Relaxed structures: amorphous SiO2/HfO2 with an oxide layer of 75% Ti and 25% Sc

Each slab has the added oxide between SiO2 below and HfO2 above. Learned potentials melted, quenched and relaxed it. DFT then relaxed only its middle, for up to 12 steps.

A slab (Hf24O111Sc2Si24Ti6), relaxed in r2SCAN:
167
Lattice="10.5 0 0 0 10.5 0 0 0 29" pbc="T T F"
O 7.008 1.477 5.377
O 7.602 4.289 5.41
O 7.91 9.407 5.463
O 3.692 1.853 5.577
O 8.846 6.849 5.636
O 3.615 4.779 5.678
O 2.352 7.379 5.753
O 5.194 10.15 5.781
O 0.074 8.82 5.986
Si 6.789 10.482 6.021
Si 7.038 2.917 6.147
O 2.514 9.981 6.079
Si 9.007 8.393 6.188
Si 3.836 0.393 6.331
Si 3.943 3.288 6.332
Si 7.943 5.652 6.282
Si 2.973 6.073 6.5
Si 1.629 8.667 6.474
O 6.534 6.389 6.595
O 5.534 3.272 6.688
O 8.116 2.613 7.313
O 1.665 5.462 7.251
O 4.109 6.675 7.506
O 2.869 3.189 7.561
O 8.678 5.124 7.646
O 6.96 10.434 7.642
O 8.649 8.45 7.787
O 3.984 0.674 7.937
O 0.127 3.354 7.865
Si 5.672 6.67 7.926
Si 1.584 4.051 8.03
O 1.655 8.47 8.1
Si 9.042 3.619 8.161
O 6.181 8.06 8.622
Si 7.398 9.168 8.562
O 5.913 5.393 8.894
Si 3.697 0.077 9.405
O 1.825 4.325 9.646
Si 2.011 8.972 9.585
O 2.052 0.14 9.687
O 3.674 8.944 9.666
O 8.899 3.582 9.751
O 7.752 9.581 10.07
O 4.79 0.812 10.336
O 9.205 1.156 10.548
O 5.557 3.419 10.512
Si 5.706 5.05 10.458
O 1.11 8.22 10.673
Si 9.427 2.684 10.977
Si 4.703 2.214 11.13
Si 1.907 3.619 11.093
O 7.101 5.539 11.104
O 4.378 5.777 11.079
O 3.125 2.545 11.168
Si 8.517 10.383 11.245
O 0.489 2.893 11.375
O 9.29 7.056 11.358
Si 10.453 8.108 11.829
O 9.684 9.531 11.936
Si 7.889 6.574 12.035
O 8.522 3.065 12.241
O 7.503 0.4 12.405
O 6.864 7.782 12.408
O 2.194 4.486 12.468
O 5.288 1.831 12.619
Ti 3.764 5.586 12.819
O 5.251 4.592 13.155
O 0.616 7.731 13.237
Si 6.211 0.658 13.312
O 8.276 5.843 13.42
O 3.21 7.17 13.535
O 5.555 9.7 13.614
Ti 8.496 4.076 13.728
Si 6.534 8.377 13.881
Sc 1.758 3.092 14.44
O 10.058 3.845 14.555
Ti 1.905 7.929 14.589
O 7.947 8.711 14.599
Hf 5.102 3.304 14.668
O 6.218 1.261 14.82
O 3.555 1.998 14.77
O 7.237 3.442 14.825
O 3.527 4.661 14.895
O 5.641 7.466 14.861
O 0.748 1.531 14.971
O 2.47 9.634 15.049
O 0.111 8.863 15.658
Sc 4.096 0.237 15.809
O 9.54 6.211 15.915
Ti 9.016 7.955 15.947
O 1.46 4.321 15.991
O 2.157 6.737 16.015
Hf 0.929 0.13 16.213
Si 2.896 5.285 16.296
Ti 10.144 4.589 16.351
Hf 7.234 2.095 16.544
O 5.506 3.429 16.703
Ti 5.435 7.488 16.696
O 8.642 0.737 16.872
O 4.466 5.941 16.938
O 7.297 7.701 16.954
O 4.088 8.672 17.043
O 8.645 3.66 17.057
O 2.74 0.733 17.199
O 5.564 0.718 17.175
O 3.017 4.346 17.733
O 9.413 8.186 17.811
O 0.396 0.697 18.148
O 0.117 4.665 18.248
Hf 5.091 4.401 18.47
O 7.217 2.129 18.661
O 6.885 5.169 18.746
O 5.635 7.69 18.748
Hf 8.957 0.786 18.86
Hf 3.553 7.917 18.949
Hf 8.677 4.333 19.034
O 1.786 6.64 19.015
Hf 7.574 7.945 18.985
O 1.823 9.175 18.991
Hf 2.193 0.774 19.116
Hf 5.701 0.808 19.096
O 7.223 9.925 19.129
Hf 0.272 7.915 19.204
Hf 1.878 4.526 19.325
O 4.621 2.597 19.539
O 1.716 2.612 19.568
O 4.197 9.896 19.629
O 9.456 2.596 19.714
O 4.104 5.891 19.658
O 9.289 6.332 19.68
O 9.655 9.564 19.789
O 2.887 0.897 21.288
O 8.137 0.88 21.288
O 2.888 4.391 21.282
O 8.137 4.381 21.282
O 2.887 7.899 21.285
O 8.137 7.883 21.286
O 0.166 0.89 21.484
O 5.416 0.888 21.481
O 0.166 4.388 21.484
O 5.416 4.388 21.478
O 0.164 7.893 21.485
O 5.416 7.891 21.48
Hf 4.301 2.639 21.767
Hf 9.552 2.637 21.769
Hf 4.304 6.14 21.763
Hf 9.554 6.137 21.769
Hf 4.3 9.64 21.77
Hf 9.55 9.64 21.772
Hf 1.637 0.893 22.875
Hf 6.886 0.883 22.872
Hf 1.642 4.39 22.87
Hf 6.889 4.383 22.868
Hf 1.639 7.893 22.872
Hf 6.887 7.883 22.871
O 2.935 2.646 23.244
O 8.181 2.631 23.24
O 2.938 6.143 23.236
O 8.186 6.127 23.241
O 2.932 9.644 23.245
O 8.181 9.628 23.246
O 0.491 2.642 23.3
O 5.74 2.636 23.295
O 0.497 6.142 23.295
O 5.744 6.136 23.292
O 0.49 9.645 23.301
O 5.739 9.636 23.298

A slab (Hf24O111Sc2Si24Ti6), relaxed in r2SCAN:
167
Lattice="10.5 0 0 0 10.5 0 0 0 29" pbc="T T F"
O 0.666 5.363 5.288
O 9.705 2.914 5.37
O 4.953 0.424 5.728
O 2.442 7.147 5.657
O 10.183 0.298 5.797
O 7.594 1.298 5.808
O 0.193 8.203 5.894
O 2.316 9.972 5.894
Si 9.18 1.547 6.146
Si 10.303 4.247 6.103
O 4.221 5.457 6.136
Si 0.956 6.766 6.111
O 5.508 2.968 6.264
Si 6.073 1.426 6.41
O 6.653 5.391 6.401
O 4.506 8.368 6.356
Si 0.749 9.684 6.36
Si 3.874 9.891 6.431
O 9.153 5.271 6.562
Si 3.725 6.947 6.593
Si 5.353 4.503 6.781
O 0.578 3.699 7.425
Si 7.882 5.614 7.407
O 9.308 1.839 7.745
O 0.909 6.389 7.71
O 6.154 0.969 7.976
O 0.769 9.697 7.993
O 3.804 10.355 7.995
O 7.91 7.113 8.057
O 3.369 6.848 8.19
O 5.13 4.514 8.402
Si 10.492 2.656 8.52
O 7.689 4.542 8.628
Si 4.909 0.551 8.945
O 1.204 1.643 8.898
Si 2.011 6.292 8.896
Si 0.859 0.105 9.298
Si 6.319 4.747 9.496
O 9.777 0.13 9.664
O 4.37 1.889 9.7
Si 7.812 7.165 9.68
O 2.269 4.972 9.838
O 9.88 3.213 9.888
O 7.512 8.698 9.923
O 6.53 6.234 10.125
O 1.236 7.269 10.056
O 5.421 10.143 10.153
O 9.18 6.73 10.417
O 1.778 10.013 10.481
O 6.008 3.723 10.684
Si 6.698 9.601 10.946
Si 4.783 2.674 11.041
Si 10.464 7.496 11.087
Si 9.409 10.484 11.209
O 7.799 0.205 11.418
Si 2.231 4.505 11.413
Si 10.048 2.863 11.473
O 9.892 8.974 11.545
O 3.505 3.497 11.646
O 0.918 3.663 11.835
O 10.175 1.273 11.864
O 3.513 8.708 12.039
Si 2.455 9.984 11.992
O 3.244 0.852 12.144
O 8.687 3.331 12.184
O 6.181 8.738 12.19
O 5.492 2.038 12.348
O 0.307 6.871 12.53
O 2.491 5.608 12.569
Si 4.806 8.287 12.931
Ti 7.178 2.671 12.993
O 1.367 9.867 13.209
O 4.899 6.766 13.458
Sc 3.159 2.155 13.613
Si 1.479 6.451 13.575
O 7.335 1.146 13.909
O 6.745 4.079 14.054
O 2.22 7.713 14.303
O 4.89 9.146 14.328
O 1.426 2.264 14.386
Ti 5.907 0.309 14.712
Hf 5.003 5.219 14.748
O 0.902 5.557 14.765
O 4 3.548 14.868
O 4.236 1.042 14.996
Ti 1.008 9.372 14.982
O 9.137 2.941 15.429
Sc 3.697 8.085 15.723
Ti 7.85 4.121 15.805
O 8.759 5.644 15.804
O 10.486 8.074 15.754
O 10.384 0.28 15.871
Hf 0.465 2.354 16.005
O 3.696 6.079 16.04
O 2.459 9.642 16.049
O 6.28 2.371 16.078
O 6.584 10.141 16.149
O 6.224 5.332 16.273
Ti 4.619 2.296 16.411
Hf 0.003 6.185 16.447
O 0.914 4.2 17.086
O 2.116 1.777 17.261
O 4.358 3.743 17.556
O 4.54 8.788 17.565
O 7.809 3.947 17.706
Hf 2.736 5.002 17.707
O 8.027 8.965 17.682
Hf 9.581 10.302 17.676
O 4.791 0.862 17.836
O 1.703 6.771 17.789
Ti 6.317 10.233 17.98
Hf 2.868 0.012 18.052
O 0.921 9.592 18.076
O 10.018 1.716 18.167
Hf 5.942 4.867 18.251
O 7.654 0.864 18.512
O 9.768 6.816 18.52
O 4.18 5.968 18.799
O 6.546 6.624 19.045
Hf 1.205 2.536 19.24
Hf 8.231 2.725 19.224
Hf 8.169 7.759 19.232
Hf 0.937 7.973 19.22
Hf 4.698 7.78 19.285
O 2.421 4.069 19.511
O 2.865 8.776 19.634
O 6.277 9.154 19.646
O 2.352 0.983 19.651
O 9.701 9.134 19.747
O 9.892 3.644 19.802
O 6.479 3.709 19.771
O 1.054 2.595 21.391
O 4.556 2.593 21.386
O 8.055 2.597 21.386
O 1.062 7.846 21.373
O 4.556 7.844 21.384
O 8.056 7.846 21.377
O 1.062 5.121 21.575
O 4.559 5.12 21.576
O 8.059 5.124 21.574
O 1.06 10.375 21.57
O 4.561 10.372 21.582
O 8.058 10.374 21.577
Hf 2.81 4.005 21.87
Hf 6.309 4.007 21.865
Hf 9.808 4.009 21.87
Hf 2.808 9.258 21.862
Hf 6.309 9.258 21.867
Hf 9.809 9.261 21.856
Hf 1.058 1.34 22.971
Hf 4.56 1.343 22.971
Hf 8.059 1.345 22.97
Hf 1.062 6.597 22.959
Hf 4.56 6.591 22.966
Hf 8.06 6.596 22.962
O 2.808 2.637 23.346
O 6.307 2.638 23.34
O 9.802 2.641 23.348
O 2.804 7.889 23.337
O 6.312 7.886 23.339
O 9.81 7.892 23.326
O 2.805 0.195 23.39
O 6.312 0.195 23.398
O 9.811 0.197 23.387
O 2.811 5.447 23.391
O 6.31 5.445 23.39
O 9.811 5.452 23.389

A slab (Hf24O111Sc2Si24Ti6), relaxed in r2SCAN:
167
Lattice="10.5 0 0 0 10.5 0 0 0 29" pbc="T T F"
O 6.724 8.22 5.133
O 9.567 7.525 5.154
O 1.742 6.793 5.61
O 4.538 7.1 5.654
Si 8.147 7.855 5.922
Si 0.199 6.823 6.133
Si 5.357 8.448 6.072
O 7.968 3.675 6.303
O 10.166 5.298 6.382
Si 3.17 6.574 6.383
O 4.016 9.436 6.413
O 6.979 1.038 6.595
O 5.403 3.307 6.583
O 3.407 5.007 6.634
O 8.493 9.266 6.704
O 7.877 6.436 6.767
Si 6.842 2.643 6.931
Si 8.683 5.002 6.988
O 6.141 8.973 7.428
Si 7.304 10.127 7.416
Si 4.506 4.257 7.55
O 0.11 7.643 7.535
O 3.148 7.397 7.787
Si 3.329 9.028 7.862
O 1.824 9.548 8.111
O 6.963 2.756 8.541
O 5.345 5.358 8.463
O 3.683 3.305 8.561
O 8.854 4.557 8.562
Si 0.592 8.653 8.698
O 7.638 0.006 8.943
O 9.391 1.949 9.188
O 4.172 9.455 9.178
O 10.077 9.801 9.182
Si 8.343 3.184 9.266
Si 9.026 0.391 9.653
O 0.948 7.662 9.884
Si 5.596 5.824 10.059
O 5.377 7.445 10.121
Si 3.613 3.502 10.219
Si 4.754 8.861 10.553
O 4.463 4.808 10.719
O 4.197 2.111 10.797
O 8.043 3.231 10.832
O 2.127 3.74 10.939
O 6.957 5.736 10.926
O 8.784 0.09 11.21
O 5.478 10.21 11.19
Si 0.593 7.552 11.447
O 3.741 8.413 11.746
O 1.321 6.147 11.838
O 9.531 7.391 11.769
Si 4.704 0.997 11.854
Si 1.246 4.561 12.028
O 10.172 4.043 12.05
O 1.281 8.894 12.076
Si 8.772 3.213 12.252
O 3.323 0.358 12.515
Sc 8.111 6.307 12.474
Si 2.741 9.331 12.623
Si 8.739 0.204 12.81
O 5.717 1.8 12.865
O 9.004 1.818 12.979
O 7.565 3.912 13.136
O 7.409 10.134 13.522
O 1.748 4.43 13.611
O 9.983 9.983 13.572
Si 6.287 3.035 13.772
O 5.098 4.139 13.852
O 9.334 5.467 14.204
O 7.724 7.419 14.16
O 2.663 8.993 14.211
Ti 3.502 4.448 14.585
O 3.64 6.475 14.579
O 1.125 6.93 14.819
Ti 0.397 5.259 14.969
Ti 6.917 9.004 14.968
O 3.065 2.785 15.144
Si 2.561 7.627 15.059
O 5.349 8.303 15.147
O 6.8 2.517 15.214
Ti 0.012 10.408 15.244
O 1.452 0.924 15.557
O 9.289 1.196 15.571
Hf 8.264 6.407 15.873
O 6.544 5.535 16.004
Si 1.823 2.386 16.091
O 0.603 3.519 16.093
Hf 4.905 6.629 16.347
O 6.801 10.447 16.305
Ti 7.786 1.507 16.409
O 3.603 4.891 16.4
O 10.14 5.768 16.577
O 2.957 7.947 16.616
O 7.636 8.121 16.64
O 10.282 9.207 16.558
O 2.275 2.387 17.66
O 8.403 2.927 17.71
O 5.178 7.99 17.915
Hf 10.151 4.272 18.031
O 8.493 0.357 18.057
O 5.182 2.825 18.104
O 8.366 5.491 18.119
O 5.106 5.44 18.208
O 1.664 10.37 18.184
O 1.603 4.94 18.33
Hf 3.406 9.25 18.317
Hf 6.947 9.367 18.276
O 5.047 10.461 18.281
Hf 3.514 3.997 18.37
Ti 10.408 9.393 18.392
Sc 6.767 4.086 18.452
O 0.863 7.944 18.819
O 8.871 8.465 18.928
O 10.458 2.642 19.344
Hf 1.692 1.371 19.561
Hf 8.639 1.55 19.636
Hf 5.15 1.456 19.655
Hf 1.673 6.407 19.69
Hf 8.412 6.698 19.734
Hf 5.101 6.758 19.703
O 3.309 7.784 19.681
O 6.734 7.901 19.836
O 3.344 2.581 19.901
O 6.94 2.633 19.89
O 10.242 5.528 20.015
O 3.328 0.033 20.118
O 6.909 0.1 20.085
O 10.358 0.119 20.054
O 3.427 5.277 20.123
O 6.807 5.368 20.163
O 1.595 1.238 21.781
O 5.106 1.24 21.778
O 8.6 1.245 21.778
O 1.603 6.488 21.773
O 5.098 6.49 21.776
O 8.599 6.493 21.773
O 1.6 3.958 21.969
O 5.099 3.961 21.966
O 8.6 3.966 21.973
O 1.598 9.211 21.97
O 5.099 9.212 21.975
O 8.598 9.216 21.969
Hf 3.35 5.077 22.256
Hf 6.848 5.079 22.256
Hf 10.351 5.077 22.256
Hf 3.349 10.325 22.261
Hf 6.849 10.331 22.263
Hf 10.348 10.331 22.262
Hf 1.599 2.492 23.364
Hf 5.1 2.493 23.36
Hf 8.599 2.493 23.365
Hf 1.598 7.738 23.359
Hf 5.098 7.74 23.362
Hf 8.598 7.743 23.358
O 3.351 1.196 23.73
O 6.853 1.198 23.738
O 10.346 1.197 23.739
O 3.349 6.444 23.731
O 6.848 6.447 23.73
O 10.351 6.447 23.727
O 3.35 3.638 23.786
O 6.847 3.641 23.785
O 10.35 3.64 23.788
O 3.346 8.887 23.789
O 6.849 8.889 23.788
O 10.347 8.888 23.786

A slab (Hf24O111Sc2Si24Ti6), relaxed in r2SCAN:
167
Lattice="10.5 0 0 0 10.5 0 0 0 29" pbc="T T F"
O 8.241 4.316 5.27
O 5.349 4.508 5.403
O 0.232 5.026 5.389
O 10.277 2.437 5.792
O 2.716 5.594 5.803
O 0.695 7.567 5.86
Si 9.689 3.949 5.976
O 0.072 10.287 6.038
Si 6.854 4.629 6.085
O 8.18 1.117 6.232
Si 1.188 6.043 6.207
O 2.595 9.152 6.219
Si 3.985 4.705 6.328
O 5.634 1.477 6.452
Si 0.996 9.025 6.526
Si 9.772 1.103 6.59
O 3.477 3.138 6.567
O 6.851 6.189 6.595
O 5.046 8.304 7.031
Si 7.044 1.832 7.147
O 6.988 3.467 7.236
Si 4.295 1.884 7.264
Si 3.743 9.258 7.368
Si 5.669 6.847 7.534
O 3.729 0.395 7.581
O 9.613 4.097 7.603
O 4.532 5.652 7.579
O 0.929 5.877 7.818
O 0.747 9.041 8.137
O 9.845 1.242 8.241
O 7.288 1.22 8.643
O 4.702 2.615 8.648
Si 10.188 5.199 8.641
O 3.22 8.6 8.761
O 8.946 6.193 8.926
O 6.398 7.083 8.959
Si 8.715 1.383 9.401
Si 1.741 8.583 9.385
O 2.906 4.478 9.497
Si 3.611 3.033 9.837
Si 7.607 6.386 9.821
O 2.493 1.832 10.018
O 0.376 4.781 10.023
O 8.865 2.859 10.064
O 1.662 7.086 10.054
O 7.119 4.902 10.255
Si 1.84 5.454 10.281
O 1.621 9.762 10.49
O 8.835 0.255 10.553
Si 7.867 3.684 11.037
Si 1.98 0.732 11.119
O 8.031 7.253 11.137
O 4.313 3.197 11.269
O 6.797 2.571 11.509
O 2.165 5.253 11.824
O 0.618 1.182 11.883
Ti 9.621 0.186 12.182
O 3.14 0.56 12.216
Si 5.457 2.897 12.343
O 8.605 4.336 12.301
Si 8.485 7.725 12.618
O 9.758 8.818 12.566
O 5.756 4.203 13.249
O 5.17 1.643 13.327
Si 1.851 4.82 13.324
O 8.518 0.826 13.405
O 9.38 6.651 13.536
O 7.27 8.246 13.496
Si 3.934 0.624 13.607
O 0.391 4.178 13.596
O 2.949 3.842 13.914
Ti 9.229 4.757 13.972
O 1.782 6.36 14.045
O 1.498 9.563 14.054
O 4.353 9.654 14.132
Ti 0.654 8.139 14.153
O 7.838 3.406 14.72
Si 6.472 4.396 14.682
O 7.32 5.769 14.744
Sc 5.601 8.1 14.693
O 4.281 6.627 14.806
O 3.193 1.136 14.989
Ti 8.176 1.559 15.104
Si 2.81 6.511 15.404
O 9.961 8.335 15.537
Sc 3.22 3.119 15.729
Ti 8.515 7.046 15.723
O 5.368 4.19 15.832
O 9.748 5.303 15.801
O 9.718 1.413 15.89
O 2.087 7.901 15.935
Ti 3.161 9.817 15.971
O 6.749 1.312 16.162
O 2.402 5.12 16.193
O 6.946 7.852 16.236
O 4.53 8.722 16.422
O 1.641 2.789 17.022
O 1.545 10.116 17.141
Hf 0.609 4.619 17.267
O 3.904 0.288 17.464
O 9.078 7.138 17.46
O 4.189 2.948 17.642
Hf 0.212 1.261 17.711
Hf 0.329 8.405 17.656
O 9.776 3.142 17.82
O 4.093 6.494 17.779
O 9.526 10.033 17.796
Hf 5.304 4.747 17.861
Hf 5.748 1.364 17.953
O 0.968 6.486 17.992
O 6.424 9.947 18.021
Hf 5.687 8.039 18.058
O 6.734 3.38 18.218
O 6.673 6.132 18.293
O 1.781 4.57 19.115
O 1.848 8.446 19.119
Hf 2.916 2.925 19.23
Hf 2.687 6.519 19.194
Hf 8.116 10.006 19.25
Hf 2.979 10.142 19.169
O 1.74 1.272 19.255
Hf 8.401 2.981 19.264
Hf 8.382 6.676 19.282
O 7.151 1.3 19.436
O 9.625 1.306 19.625
O 7.116 8.234 19.577
O 4.333 8.427 19.601
O 4.359 1.302 19.715
O 4.315 4.69 19.673
O 9.229 4.854 19.692
O 9.686 8.271 19.666
O 3.159 3.061 21.335
O 8.409 3.054 21.336
O 3.158 6.556 21.335
O 8.408 6.558 21.335
O 3.157 10.054 21.334
O 8.408 10.057 21.336
O 0.439 3.055 21.531
O 5.687 3.056 21.533
O 0.437 6.551 21.532
O 5.687 6.557 21.53
O 0.435 10.054 21.532
O 5.688 10.056 21.532
Hf 4.575 1.305 21.816
Hf 9.824 1.306 21.818
Hf 4.573 4.806 21.818
Hf 9.824 4.803 21.818
Hf 4.573 8.307 21.817
Hf 9.823 8.303 21.817
Hf 1.911 3.055 22.921
Hf 7.161 3.055 22.922
Hf 1.911 6.553 22.922
Hf 7.159 6.556 22.92
Hf 1.91 10.053 22.919
Hf 7.161 10.056 22.923
O 0.766 1.305 23.344
O 3.207 1.307 23.287
O 6.015 1.305 23.347
O 8.458 1.308 23.293
O 0.764 4.803 23.348
O 3.207 4.808 23.294
O 6.014 4.807 23.345
O 8.455 4.806 23.29
O 0.766 8.303 23.342
O 3.208 8.305 23.292
O 6.016 8.308 23.344
O 8.459 8.306 23.294

A slab (Hf24O111Sc2Si24Ti6), relaxed in r2SCAN:
167
Lattice="10.5 0 0 0 10.5 0 0 0 29" pbc="T T F"
O 6.974 1.133 5.258
O 4.211 0.313 5.439
O 9.504 0.503 5.448
O 8.792 3.213 5.448
O 1.548 0.157 5.482
Si 8.408 1.641 5.847
O 10.424 8.464 5.976
Si 5.689 0.572 6.109
O 9.564 5.928 6.096
Si 0.152 10.073 6.142
Si 2.854 0.858 6.155
O 3.076 2.492 6.23
Si 8.686 4.574 6.393
O 7.142 5.053 6.375
O 6.045 9.573 6.603
Si 9.586 7.378 6.873
O 4.683 4.481 6.992
O 8.088 7.968 6.973
O 5.433 1.809 7.145
Si 4.251 2.934 7.291
Si 5.97 5.375 7.439
O 8.391 1.663 7.482
O 5.741 6.997 7.518
Si 6.633 8.383 7.516
O 2.651 0.529 7.765
O 0.504 2.255 7.82
O 0.215 10.229 7.777
O 9.149 4.119 7.887
Si 9.465 2.589 8.284
Si 1.196 0.878 8.399
O 10.138 7.206 8.407
O 3.826 2.789 8.831
O 6.43 4.784 8.874
O 6.766 9.087 8.958
O 1.497 5.835 9.825
O 9.155 2.487 9.855
Si 0.199 6.854 9.851
O 1.133 0.762 9.976
Si 4.095 2.907 10.421
Si 6.096 4.845 10.428
Si 6.344 9.355 10.525
O 4.858 9.992 10.533
O 9.613 5.884 10.566
O 4.975 5.986 10.676
O 0.48 8.177 10.683
O 5.612 3.353 10.797
O 0.796 3.444 11.019
O 3.206 4.134 10.96
Si 1.751 4.741 10.979
O 7.466 10.363 11.173
O 3.733 1.653 11.313
Si 9.863 2.754 11.275
O 7.261 5.355 11.391
Sc 0.752 9.988 11.391
O 6.202 8.075 11.573
Si 3.962 0.124 11.747
Si 8.79 5.374 11.829
O 9.74 1.256 11.963
Si 5.116 6.921 11.983
O 2.542 9.991 12.056
O 9.086 3.826 12.202
O 3.613 7.529 12.226
Si 8.395 0.349 12.415
O 1.714 5.576 12.438
O 9.297 9.509 12.777
O 9.097 6.42 13.036
Si 2.318 7.029 13.041
O 4.903 0.04 13.083
O 5.451 6.003 13.306
O 1.081 8.02 13.366
O 7.617 1.12 13.565
Ti 9.771 7.974 13.645
O 0.832 3.401 14.01
O 3.553 3.209 14.344
Ti 2.193 4.448 14.298
O 2.791 6.41 14.454
Si 5.113 9.982 14.569
Si 5.948 5.446 14.765
O 6.414 9.021 14.774
O 6.062 3.796 15.003
O 7.269 6.321 15.119
O 3.853 9.106 15.065
O 9.155 8.152 15.324
Ti 7.763 1.75 15.365
O 8.92 3.05 15.399
O 5.391 0.851 15.524
Ti 4.664 2.654 15.584
O 8.76 0.45 15.902
O 4.871 5.876 15.905
Ti 7.448 7.996 15.879
Hf 0.375 2.983 15.981
O 1.771 4.545 16.038
Ti 3.602 7.504 15.974
O 1.789 1.582 16.164
O 2.184 7.542 16.947
O 4.273 2.525 17.36
O 7.11 1.804 17.486
O 4.637 7.727 17.529
O 7.014 9.672 17.532
O 10.305 4.348 17.551
O 7.305 7.126 17.586
O 10.35 1.813 17.737
O 7.052 4.583 17.724
O 0.049 9.776 17.668
O 3.561 10.228 17.738
Hf 1.662 0.498 17.846
O 10.342 6.902 17.817
Sc 1.562 5.713 17.902
Hf 8.807 0.366 17.969
Hf 5.389 0.479 17.981
O 3.531 5.074 18.053
Hf 5.382 5.757 18.058
Hf 8.78 5.645 18.16
Hf 7.034 3.09 19.193
Hf 3.526 3.373 19.223
Hf 0.132 8.34 19.185
Hf 3.529 8.483 19.172
Hf 10.493 3.112 19.28
Hf 7.03 8.381 19.256
O 1.65 4.243 19.401
O 8.788 9.416 19.42
O 1.813 9.515 19.421
O 1.915 1.759 19.458
O 5.352 4.239 19.539
O 5.329 9.552 19.481
O 5.373 1.698 19.6
O 8.782 4.215 19.596
O 1.895 7.01 19.605
O 8.716 1.655 19.651
O 5.43 6.947 19.704
O 8.68 6.902 19.731
O 0.069 2.85 21.327
O 3.562 2.85 21.324
O 7.073 2.848 21.327
O 0.068 8.098 21.32
O 3.565 8.097 21.319
O 7.073 8.098 21.321
O 0.066 0.322 21.522
O 3.564 0.321 21.519
O 7.069 0.32 21.516
O 0.065 5.569 21.52
O 3.568 5.57 21.52
O 7.066 5.568 21.516
Hf 1.815 1.437 21.811
Hf 5.316 1.434 21.803
Hf 8.818 1.438 21.809
Hf 1.815 6.684 21.802
Hf 5.317 6.684 21.804
Hf 8.816 6.686 21.802
Hf 0.065 4.099 22.913
Hf 3.565 4.098 22.911
Hf 7.066 4.101 22.91
Hf 0.066 9.346 22.907
Hf 3.565 9.345 22.906
Hf 7.068 9.349 22.906
O 1.818 2.802 23.287
O 5.313 2.803 23.275
O 8.821 2.804 23.285
O 1.815 5.246 23.334
O 5.318 5.246 23.337
O 8.812 5.247 23.334
O 1.818 8.049 23.276
O 5.317 8.053 23.275
O 8.819 8.052 23.277
O 1.815 10.492 23.337
O 5.317 10.493 23.329
O 8.816 10.495 23.336
